Relaxed crystal structures

CsPbCl3 (Cmcm), relaxed in r2SCAN+rVV10:
{"group": "Cmcm", "cell": {"a": 4.313, "b": 13.695, "c": 11.103}, "sites": [["Cs", "4c", 0, 0.2502, 0.25], ["Pb", "4a", 0, 0, 0], ["Cl", "4c", 0, 0.95, 0.25], ["Cl", "8f", 0, 0.6386, 0.041]]}

CsPbCl3 (I4/mcm), relaxed in r2SCAN+rVV10:
{"group": "I4/mcm", "cell": {"a": 7.778, "c": 11.451}, "sites": [["Cs", "4b", 0, 0.5, 0.25], ["Pb", "4c", 0, 0, 0], ["Cl", "4a", 0, 0, 0.25], ["Cl", "8h", 0.1858, 0.6858, 0]]}

CsPbCl3 (Imma), relaxed in r2SCAN+rVV10:
{"group": "Imma", "cell": {"a": 7.781, "b": 11.071, "c": 8.083}, "sites": [["Cs", "4e", 0, 0.25, 0.507], ["Pb", "4a", 0, 0, 0], ["Cl", "4e", 0, 0.25, 0.0799], ["Cl", "8g", 0.25, 0.9563, 0.25]]}
